Relaxed structures from a DFT study of Au on Si's site at the 90° Shockley partial in Si (Fd-3m)

They can include metastable forms and reference structures, such as a clean host or a free molecule. Learned potentials proposed many of the starting structures, and made any amorphous part.

The defect in the dipole's cell (AuSi575, charge -1), relaxed in r2SCAN:
576
Lattice="18.8602 -18.9094 0.0129 21.0645 18.9094 -0.0214 0 0 15.3992" pbc="T T T"
Si 19.642 -16.153 0.017
Si 21.829 -15.352 0.019
Si 15.081 -12.987 0.012
Si 21.738 -12.996 0.013
Si 17.3 -12.199 0.014
Si 23.923 -12.168 0.012
Si 10.553 -9.861 0.014
Si 17.266 -9.833 0.011
Si 23.896 -9.828 0.008
Si 19.49 -9.052 0.011
Si 19.518 -6.692 0.011
Si 26.119 -6.712 -0.001
Si 28.334 -5.956 0.016
Si 8.257 -5.887 0.01
Si 15.07 -5.893 0.005
Si 21.745 -5.906 0.009
Si 28.366 -3.621 0.024
Si 15.167 -3.528 0.004
Si 21.848 -3.546 0.009
Si 3.674 -2.762 0.021
Si 17.44 -2.755 0.006
Si 24.081 -2.762 0.003
Si 17.741 -0.405 0.014
Si 1.078 0.393 0.032
Si 19.981 0.395 0
Si 27.093 2.643 0.002
Si 20.27 2.745 0.009
Si 34.035 2.733 0.005
Si 7.342 2.788 0.001
Si 13.747 2.894 0.017
Si 22.525 3.532 0.013
Si 15.956 3.608 0.008
Si 36.242 3.557 -0.007
Si 29.386 5.8 0.026
Si 16.016 5.944 0.011
Si 22.627 5.892 0.008
Si 18.228 6.711 0.005
Si 24.876 6.66 0.015
Si 31.622 6.65 -0.002
Si 24.898 9.03 0.006
Si 11.642 9.063 -0.007
Si 18.246 9.058 0.007
Si 13.842 9.841 0.029
Si 20.456 9.847 0
Si 27.132 9.82 0.017
Si 20.416 12.203 -0.002
Si 27.102 12.197 0.002
Si 16.005 12.957 -0.009
Si 22.627 12.989 -0.004
Si 22.53 15.349 -0.006
Si 18.081 16.137 -0.01
Si 30.548 -2.796 0.126
Si 3.344 -0.402 0.082
Si 7.628 0.425 0.071
Si 29.416 3.394 0.09
Si 13.809 12.179 0.065
Si 13.348 0.613 0.263
Si 31.005 -0.501 0.499
Si 11.135 0.615 1.254
Si 33.215 -0.568 1.644
Si 11.717 -3.425 1.806
Si 10.58 2.867 1.76
Si 16.324 -16.145 1.939
Si 18.524 -15.349 1.943
Si 18.422 -12.993 1.938
Si 25.026 -12.962 1.923
Si 13.928 -12.217 1.938
Si 20.628 -12.206 1.937
Si 20.591 -9.853 1.934
Si 13.911 -9.837 1.93
Si 27.187 -9.82 1.908
Si 22.796 -9.061 1.935
Si 29.404 -9.093 1.929
Si 9.433 -9.045 1.942
Si 16.145 -9.047 1.939
Si 29.393 -6.773 1.938
Si 16.173 -6.675 1.941
Si 22.816 -6.718 1.934
Si 9.434 -6.64 1.93
Si 25.026 -5.951 1.928
Si 18.417 -5.902 1.938
Si 11.685 -5.824 1.869
Si 25.09 -3.615 1.93
Si 4.829 -3.54 1.949
Si 18.519 -3.54 1.941
Si 20.769 -2.753 1.933
Si 33.693 -2.85 1.918
Si 14.055 -2.701 1.909
Si 27.696 -0.615 1.922
Si 21.053 -0.402 1.916
Si 23.328 0.376 1.87
Si 37.693 0.402 1.914
Si 23.644 2.725 1.922
Si 4.077 2.758 1.934
Si 16.971 2.757 1.937
Si 19.2 3.544 1.935
Si 25.949 3.457 1.924
Si 32.814 3.478 1.925
Si 6.228 3.605 1.905
Si 12.714 3.73 1.921
Si 26.009 5.84 1.925
Si 19.301 5.9 1.93
Si 32.766 5.86 1.919
Si 12.736 6.037 1.931
Si 14.95 6.745 1.935
Si 21.528 6.691 1.93
Si 8.343 6.767 1.863
Si 28.273 9.013 1.937
Si 14.949 9.074 1.945
Si 21.557 9.052 1.927
Si 23.784 9.836 1.927
Si 17.148 9.854 1.929
Si 17.105 12.199 1.926
Si 23.754 12.202 1.924
Si 19.3 12.99 1.922
Si 25.977 13.002 1.926
Si 19.196 15.342 1.913
Si 21.385 16.14 1.914
Si 21.068 18.499 1.925
Si 31.567 -5.955 2.016
Si 27.297 -2.896 1.958
Si 7.053 -2.709 1.956
Si 14.53 -0.373 2.009
Si 4.477 0.41 2.001
Si 16.748 0.402 1.962
Si 30.589 2.619 2.034
Si 28.27 6.61 1.96
Si 31.509 -3.615 2.087
Si 6.79 -0.342 2.107
Au 29.865 0.329 2.39
Si 11.234 -0.343 3.463
Si 34.201 0.345 3.659
Si 9.47 3.683 3.695
Si 26.09 -9.072 3.842
Si 12.779 -9.027 3.847
Si 12.792 -6.629 3.826
Si 10.656 -2.649 3.754
Si 24.319 -0.418 3.82
Si 36.528 -0.411 3.775
Si 26.565 0.301 3.767
Si 1.096 0.4 3.843
Si 34 2.718 3.828
Si 13.688 2.783 3.827
Si 22.538 3.529 3.843
Si 36.221 3.533 3.841
Si 22.639 5.894 3.847
Si 9.452 6.007 3.764
Si 24.889 6.666 3.842
Si 18.235 9.041 3.848
Si 24.916 9.045 3.845
Si 20.407 12.193 3.846
Si 27.145 12.243 3.845
Si 22.616 12.979 3.845
Si 22.511 15.337 3.838
Si 18.083 16.152 3.831
Si 19.648 -16.149 3.868
Si 21.834 -15.346 3.87
Si 15.071 -13.007 3.859
Si 21.735 -12.995 3.862
Si 17.292 -12.213 3.863
Si 23.928 -12.198 3.858
Si 10.551 -9.87 3.864
Si 23.891 -9.856 3.857
Si 17.264 -9.848 3.86
Si 19.487 -9.063 3.859
Si 19.518 -6.703 3.858
Si 26.092 -6.745 3.856
Si 28.31 -6.039 3.867
Si 15.054 -5.867 3.864
Si 21.74 -5.912 3.858
Si 8.32 -5.808 3.863
Si 28.32 -3.733 3.884
Si 21.843 -3.556 3.856
Si 34.782 -3.587 3.863
Si 15.126 -3.491 3.87
Si 8.307 -3.392 3.854
Si 3.648 -2.771 3.863
Si 24.067 -2.771 3.853
Si 17.419 -2.742 3.867
Si 3.329 -0.41 3.868
Si 17.724 -0.392 3.922
Si 13.431 0.425 3.901
Si 19.997 0.394 3.872
Si 27.048 2.642 3.861
Si 20.282 2.745 3.855
Si 7.297 2.891 3.856
Si 29.397 3.373 3.933
Si 15.905 3.556 3.857
Si 29.373 5.79 3.91
Si 15.994 5.909 3.858
Si 31.615 6.639 3.852
Si 18.21 6.689 3.852
Si 11.644 6.773 3.852
Si 11.637 9.093 3.859
Si 13.848 9.836 3.871
Si 20.445 9.836 3.851
Si 27.155 9.849 3.852
Si 13.821 12.164 3.897
Si 16.002 12.976 3.855
Si 30.423 -2.781 4.045
Si 7.704 0.6 4.123
Si 29.798 -0.545 4.658
Si 9.907 0.606 5.124
Si 27.631 -0.642 5.608
Si 10.448 2.85 5.628
Si 11.707 -3.434 5.739
Si 33.376 -0.423 5.708
Si 37.68 0.391 5.694
Si 8.358 6.744 5.715
Si 21.09 18.506 5.737
Si 16.307 -16.156 5.787
Si 18.512 -15.36 5.793
Si 18.415 -13.001 5.79
Si 25.025 -12.949 5.797
Si 13.943 -12.205 5.783
Si 20.623 -12.213 5.789
Si 20.585 -9.858 5.787
Si 13.916 -9.83 5.77
Si 27.195 -9.833 5.762
Si 22.791 -9.069 5.782
Si 29.401 -9.071 5.797
Si 9.429 -9.049 5.789
Si 16.151 -9.047 5.782
Si 29.397 -6.751 5.809
Si 16.179 -6.68 5.779
Si 22.807 -6.726 5.785
Si 9.431 -6.648 5.786
Si 25.014 -5.96 5.781
Si 31.593 -5.985 5.84
Si 18.422 -5.906 5.782
Si 11.678 -5.831 5.764
Si 4.813 -3.557 5.778
Si 25.064 -3.63 5.788
Si 18.528 -3.547 5.781
Si 27.266 -2.923 5.791
Si 20.776 -2.754 5.781
Si 33.685 -2.784 5.781
Si 7.023 -2.713 5.769
Si 14.015 -2.694 5.818
Si 21.067 -0.404 5.788
Si 4.317 0.403 5.819
Si 16.59 0.408 5.846
Si 23.309 0.391 5.764
Si 23.622 2.74 5.774
Si 4.081 2.768 5.782
Si 16.959 2.751 5.784
Si 19.196 3.537 5.776
Si 25.91 3.494 5.756
Si 32.861 3.51 5.785
Si 6.238 3.626 5.8
Si 12.662 3.583 5.754
Si 12.706 5.928 5.762
Si 19.3 5.897 5.776
Si 25.989 5.868 5.773
Si 32.788 5.882 5.773
Si 14.916 6.703 5.781
Si 21.53 6.681 5.772
Si 28.242 6.652 5.799
Si 14.932 9.046 5.792
Si 21.557 9.043 5.772
Si 28.26 9.039 5.785
Si 17.141 9.824 5.772
Si 23.784 9.823 5.77
Si 17.109 12.167 5.764
Si 23.748 12.19 5.766
Si 19.297 12.988 5.767
Si 25.969 12.987 5.768
Si 19.199 15.346 5.757
Si 21.391 16.142 5.762
Si 31.555 -3.659 5.882
Si 6.526 -0.377 5.881
Si 14.267 -0.334 5.947
Si 30.644 2.674 5.891
Si 31.203 0.37 6.238
Si 9.812 -0.375 7.31
Si 10.404 -2.683 7.596
Si 26.723 0.324 7.578
Si 34.502 0.364 7.592
Si 9.467 3.673 7.587
Si 9.444 5.995 7.641
Si 19.646 -16.153 7.716
Si 21.833 -15.351 7.718
Si 15.074 -12.999 7.713
Si 21.741 -12.994 7.713
Si 17.294 -12.204 7.716
Si 23.925 -12.165 7.713
Si 10.548 -9.868 7.716
Si 17.262 -9.839 7.712
Si 23.9 -9.824 7.709
Si 12.784 -9.053 7.697
Si 19.486 -9.055 7.712
Si 26.107 -9.042 7.687
Si 12.812 -6.668 7.675
Si 19.515 -6.694 7.713
Si 26.126 -6.704 7.703
Si 8.256 -5.886 7.709
Si 15.067 -5.896 7.705
Si 21.741 -5.906 7.71
Si 28.339 -5.937 7.728
Si 28.382 -3.593 7.738
Si 34.796 -3.629 7.678
Si 8.18 -3.513 7.698
Si 15.165 -3.53 7.705
Si 21.841 -3.547 7.713
Si 3.673 -2.763 7.717
Si 17.438 -2.755 7.706
Si 24.073 -2.76 7.707
Si 17.741 -0.405 7.713
Si 24.42 -0.413 7.657
Si 36.715 -0.41 7.658
Si 1.081 0.392 7.721
Si 19.982 0.396 7.695
Si 20.27 2.745 7.705
Si 27.026 2.683 7.672
Si 34.019 2.703 7.708
Si 7.342 2.787 7.7
Si 13.749 2.894 7.716
Si 29.338 3.428 7.74
Si 22.525 3.533 7.701
Si 36.227 3.545 7.703
Si 15.958 3.608 7.706
Si 29.361 5.824 7.72
Si 16.017 5.945 7.706
Si 22.626 5.893 7.702
Si 31.61 6.639 7.697
Si 11.649 6.737 7.683
Si 18.23 6.711 7.702
Si 24.874 6.66 7.701
Si 24.896 9.03 7.701
Si 11.645 9.058 7.692
Si 18.246 9.059 7.701
Si 13.848 9.83 7.722
Si 20.457 9.845 7.697
Si 27.129 9.823 7.711
Si 20.416 12.201 7.692
Si 27.099 12.199 7.7
Si 16.015 12.945 7.686
Si 22.627 12.987 7.693
Si 22.529 15.347 7.688
Si 18.095 16.134 7.685
Si 3.346 -0.403 7.776
Si 7.627 0.425 7.771
Si 13.821 12.164 7.751
Si 30.593 -2.841 7.854
Si 13.351 0.612 7.962
Si 31.151 -0.605 8.4
Si 11.136 0.615 8.953
Si 33.352 -0.605 9.378
Si 11.717 -3.424 9.505
Si 10.582 2.866 9.459
Si 16.332 -16.147 9.637
Si 18.531 -15.347 9.641
Si 18.427 -12.99 9.637
Si 25.026 -12.964 9.623
Si 13.898 -12.257 9.636
Si 20.633 -12.2 9.636
Si 13.892 -9.864 9.629
Si 20.598 -9.844 9.633
Si 27.188 -9.824 9.607
Si 16.131 -9.064 9.639
Si 29.406 -9.102 9.627
Si 9.43 -9.042 9.642
Si 22.806 -9.045 9.635
Si 29.4 -6.783 9.634
Si 16.163 -6.687 9.641
Si 22.831 -6.696 9.633
Si 9.432 -6.638 9.629
Si 18.409 -5.909 9.638
Si 25.046 -5.915 9.627
Si 11.684 -5.823 9.568
Si 25.132 -3.563 9.63
Si 4.827 -3.54 9.648
Si 18.511 -3.544 9.642
Si 33.746 -2.899 9.629
Si 20.76 -2.754 9.634
Si 14.054 -2.7 9.608
Si 21.036 -0.401 9.623
Si 27.593 -0.439 9.597
Si 23.303 0.386 9.581
Si 37.717 0.402 9.603
Si 23.625 2.735 9.624
Si 4.078 2.757 9.633
Si 16.974 2.759 9.637
Si 32.735 3.379 9.625
Si 19.204 3.544 9.635
Si 25.921 3.482 9.623
Si 6.229 3.604 9.604
Si 12.716 3.728 9.62
Si 32.722 5.797 9.618
Si 19.302 5.901 9.629
Si 25.993 5.859 9.626
Si 12.739 6.034 9.63
Si 14.952 6.742 9.633
Si 21.53 6.689 9.629
Si 8.344 6.763 9.562
Si 28.266 9.027 9.637
Si 14.953 9.07 9.643
Si 21.556 9.05 9.627
Si 17.153 9.849 9.628
Si 23.785 9.832 9.627
Si 17.113 12.192 9.624
Si 23.752 12.2 9.623
Si 19.306 12.986 9.62
Si 25.975 13.002 9.626
Si 19.204 15.336 9.611
Si 21.391 16.138 9.613
Si 21.084 18.498 9.619
Si 31.591 -6.011 9.717
Si 27.349 -2.796 9.661
Si 7.051 -2.71 9.655
Si 14.531 -0.372 9.71
Si 4.473 0.409 9.7
Si 16.75 0.404 9.662
Si 30.382 2.644 9.725
Si 28.253 6.63 9.657
Si 31.569 -3.687 9.779
Si 6.788 -0.343 9.806
Si 29.786 0.339 10.014
Si 11.234 -0.342 11.162
Si 34.292 0.343 11.366
Si 9.471 3.68 11.394
Si 26.089 -9.075 11.538
Si 12.776 -9.031 11.545
Si 12.79 -6.631 11.524
Si 10.655 -2.649 11.453
Si 24.297 -0.408 11.535
Si 36.587 -0.415 11.478
Si 1.095 0.399 11.548
Si 26.52 0.357 11.501
Si 33.999 2.707 11.52
Si 13.689 2.783 11.527
Si 36.22 3.534 11.53
Si 9.453 6.004 11.463
Si 20.408 12.191 11.549
Si 27.143 12.246 11.547
Si 22.617 12.978 11.546
Si 22.511 15.336 11.541
Si 18.103 16.143 11.536
Si 19.652 -16.149 11.566
Si 21.836 -15.346 11.568
Si 15.07 -13.009 11.555
Si 21.736 -12.995 11.561
Si 17.293 -12.213 11.559
Si 23.928 -12.198 11.557
Si 10.548 -9.871 11.561
Si 23.89 -9.856 11.555
Si 17.264 -9.848 11.558
Si 19.488 -9.061 11.557
Si 19.519 -6.701 11.556
Si 26.09 -6.748 11.55
Si 28.305 -6.048 11.554
Si 15.051 -5.869 11.563
Si 21.742 -5.907 11.556
Si 8.319 -5.806 11.563
Si 28.323 -3.742 11.563
Si 21.843 -3.552 11.553
Si 34.81 -3.613 11.58
Si 15.123 -3.492 11.57
Si 8.305 -3.391 11.553
Si 3.648 -2.771 11.565
Si 24.069 -2.763 11.55
Si 17.416 -2.741 11.568
Si 3.328 -0.41 11.571
Si 17.722 -0.392 11.626
Si 13.431 0.426 11.601
Si 19.994 0.395 11.583
Si 20.282 2.747 11.561
Si 26.996 2.688 11.584
Si 7.297 2.889 11.556
Si 22.539 3.531 11.558
Si 15.906 3.557 11.558
Si 29.358 5.825 11.611
Si 15.995 5.91 11.56
Si 22.637 5.896 11.553
Si 31.612 6.634 11.551
Si 18.212 6.689 11.554
Si 24.888 6.666 11.556
Si 11.646 6.768 11.551
Si 18.236 9.04 11.552
Si 24.914 9.045 11.551
Si 11.641 9.086 11.557
Si 13.856 9.819 11.577
Si 20.446 9.834 11.553
Si 27.152 9.852 11.558
Si 13.837 12.141 11.609
Si 16.017 12.955 11.561
Si 30.457 -2.878 11.71
Si 29.329 3.43 11.67
Si 7.702 0.599 11.823
Si 29.89 -0.628 12.194
Si 9.906 0.606 12.824
Si 27.702 -0.63 13.249
Si 10.447 2.849 13.328
Si 11.706 -3.434 13.438
Si 33.435 -0.421 13.382
Si 37.685 0.393 13.415
Si 8.358 6.743 13.413
Si 21.093 18.506 13.449
Si 16.31 -16.153 13.48
Si 18.515 -15.358 13.487
Si 18.417 -12.999 13.487
Si 25.024 -12.949 13.495
Si 13.948 -12.201 13.479
Si 20.625 -12.21 13.487
Si 20.588 -9.855 13.485
Si 13.918 -9.827 13.468
Si 27.195 -9.835 13.458
Si 22.795 -9.065 13.479
Si 29.401 -9.074 13.491
Si 9.43 -9.048 13.488
Si 16.153 -9.045 13.48
Si 29.397 -6.755 13.497
Si 16.18 -6.679 13.477
Si 22.813 -6.719 13.481
Si 9.431 -6.647 13.484
Si 25.022 -5.951 13.475
Si 31.595 -5.994 13.539
Si 18.423 -5.905 13.481
Si 11.678 -5.831 13.462
Si 4.813 -3.557 13.48
Si 25.079 -3.616 13.477
Si 18.528 -3.546 13.479
Si 27.289 -2.913 13.468
Si 20.778 -2.753 13.481
Si 33.685 -2.789 13.475
Si 7.022 -2.712 13.47
Si 14.014 -2.694 13.518
Si 21.073 -0.404 13.498
Si 4.315 0.403 13.522
Si 16.588 0.409 13.548
Si 23.319 0.39 13.492
Si 23.626 2.74 13.493
Si 4.08 2.768 13.482
Si 16.958 2.751 13.486
Si 19.195 3.538 13.48
Si 25.915 3.492 13.516
Si 32.872 3.517 13.475
Si 6.237 3.625 13.499
Si 12.661 3.583 13.454
Si 12.705 5.929 13.463
Si 19.299 5.897 13.479
Si 25.991 5.866 13.492
Si 32.793 5.888 13.471
Si 14.916 6.701 13.486
Si 21.53 6.682 13.478
Si 28.244 6.651 13.52
Si 14.933 9.043 13.503
Si 21.556 9.044 13.476
Si 28.262 9.039 13.49
Si 17.142 9.821 13.479
Si 23.784 9.824 13.476
Si 17.111 12.163 13.478
Si 23.748 12.191 13.469
Si 19.298 12.987 13.473
Si 25.969 12.988 13.471
Si 19.203 15.345 13.469
Si 21.394 16.142 13.468
Si 31.554 -3.67 13.595
Si 6.524 -0.377 13.583
Si 14.265 -0.333 13.647
Si 30.647 2.7 13.564
Si 31.259 0.396 13.747
Si 9.812 -0.375 15.009
Si 10.404 -2.683 15.296
Si 26.84 0.268 15.312
Si 34.47 0.382 15.312
Si 9.466 3.675 15.287
Si 9.443 5.997 15.341
Si 12.789 -9.047 15.396
Si 26.103 -9.048 15.383
Si 12.814 -6.664 15.373
Si 34.776 -3.614 15.389
Si 8.181 -3.513 15.398
Si 24.484 -0.422 15.359
Si 36.688 -0.409 15.371
Si 11.647 6.741 15.383
